Relaxed point defects in Zr3TaN4 (R-3m)

Each is one defect in a periodic cell, named by the atoms that it adds and removes. Nearby atoms may have rearranged, and its site needn't be the most stable one. Unless it was free, the lattice is the bulk crystal's, which may come from another functional.

One N vacancy (N35Ta9Zr27), relaxed in r2SCAN:
71
Lattice="1.6048 0.9265 10.4503 -11.2335 -0.9265 -10.4503 -17.6527 -10.1918 -20.9007" pbc="T T T"
N -24.064 -10.176 -24.961
N -22.44 -9.285 -22.266
Zr -24.061 -10.151 -20.905
Zr -20.878 -10.179 -20.897
Zr -19.271 -7.416 -20.91
N -20.858 -8.325 -19.578
N -17.655 -8.304 -19.606
Zr -22.456 -9.235 -18.253
Zr -19.246 -9.275 -18.233
Zr -16.072 -9.279 -18.23
Zr -17.653 -6.546 -18.214
N -19.255 -7.352 -16.858
N -16.033 -7.358 -16.856
Ta -17.655 -8.487 -15.753
Ta -20.8 -8.365 -15.742
Ta -14.495 -8.369 -15.695
Ta -16.162 -5.504 -15.589
N -17.66 -6.601 -14.473
N -14.425 -6.487 -14.511
N -19.282 -9.254 -14.439
N -16.028 -9.254 -14.431
Zr -19.261 -7.382 -13.115
Zr -16.048 -7.379 -13.117
Zr -12.844 -7.415 -13.072
Zr -14.477 -4.652 -13.12
N -17.646 -8.352 -11.799
N -14.481 -8.36 -11.797
N -16.047 -5.566 -11.753
N -12.842 -5.526 -11.816
Zr -14.403 -6.497 -10.454
Zr -11.262 -6.502 -10.481
Zr -9.638 -3.716 -10.46
Zr -12.836 -3.726 -10.446
N -9.6 -1.872 -9.155
N -12.845 -7.416 -9.083
N -14.463 -4.626 -9.088
N -11.22 -4.635 -9.128
N -8.015 -4.627 -9.092
Zr -12.806 -5.565 -7.803
Zr -9.656 -5.575 -7.786
Zr -11.236 -2.765 -7.783
Zr -8.076 -2.75 -7.764
N -6.411 -3.701 -6.506
N -11.244 -6.492 -6.397
N -12.891 -3.742 -6.402
N -9.576 -3.734 -6.408
N -7.97 -0.941 -6.406
Ta -11.225 -4.566 -5.292
Ta -9.758 -1.781 -5.303
Ta -7.908 -4.565 -5.151
Ta -6.429 -1.979 -5.138
N -9.644 -5.568 -4.066
N -11.236 -2.807 -3.988
N -8.127 -2.728 -4.023
N -4.718 -2.724 -4.031
Zr -9.604 -3.725 -2.664
Zr -6.415 -3.704 -2.667
Zr -7.995 -0.944 -2.666
Zr -4.848 -0.947 -2.67
N -3.198 -1.847 -1.351
N -8.022 -4.632 -1.32
N -9.637 -1.841 -1.348
N -6.425 -1.849 -1.302
Zr -4.807 -2.775 -0.019
Zr 0.002 0.001 0.047
N -1.625 -0.938 1.287
N -4.819 -0.947 1.362
Zr -3.147 -1.817 2.682
N -3.268 -0.028 4.048
Ta -1.48 -0.855 5.146
Zr -0.001 0 7.761
